Relaxed crystal structures

HfTiN (P3m1), relaxed in r2SCAN:
{"group": "P3m1", "cell": {"a": 3.121, "c": 4.968}, "sites": [["Ti", "1a", 0, 0, 0], ["Hf", "1b", "1/3", "2/3", 0.509], ["N", "1c", "2/3", "1/3", 0.7736]]}

HfTiN (P3m1), relaxed in PBEsol:
{"group": "P3m1", "cell": {"a": 3.103, "c": 4.932}, "sites": [["Ti", "1a", 0, 0, 0], ["Hf", "1b", "1/3", "2/3", 0.5122], ["N", "1c", "2/3", "1/3", 0.7764]]}

Pm3Nb2N6 (I4/mmm), relaxed in r2SCAN:
{"group": "I4/mmm", "cell": {"a": 4.031, "c": 19.54}, "sites": [["Pm", "2a", 0, 0, 0], ["Pm", "4e", 0, 0, 0.1789], ["Nb", "4e", 0, 0, 0.3983], ["N", "4e", 0, 0, 0.2994], ["N", "8g", 0, 0.5, 0.0843]]}

ScTi2N2 (C2/m), relaxed in r2SCAN:
{"group": "C2/m", "cell": {"a": 5.372, "b": 9.042, "c": 5.389, "beta": 112.15}, "sites": [["Sc", "4i", 0.2545, 0, 0.2454], ["Ti", "8j", 0.2382, 0.3417, 0.2723], ["N", "2b", 0, 0.5, 0], ["N", "2c", 0, 0, 0.5], ["N", "4h", 0, 0.3287, 0.5]]}

TiTa6Nb2 (P-3m1), relaxed in r2SCAN:
{"group": "P-3m1", "cell": {"a": 4.65, "c": 8.597}, "sites": [["Ti", "1a", 0, 0, 0], ["Ta", "2c", 0, 0, 0.33], ["Ta", "2d", "1/3", "2/3", 0.1171], ["Ta", "2d", "1/3", "2/3", 0.7856], ["Nb", "2d", "1/3", "2/3", 0.449]]}
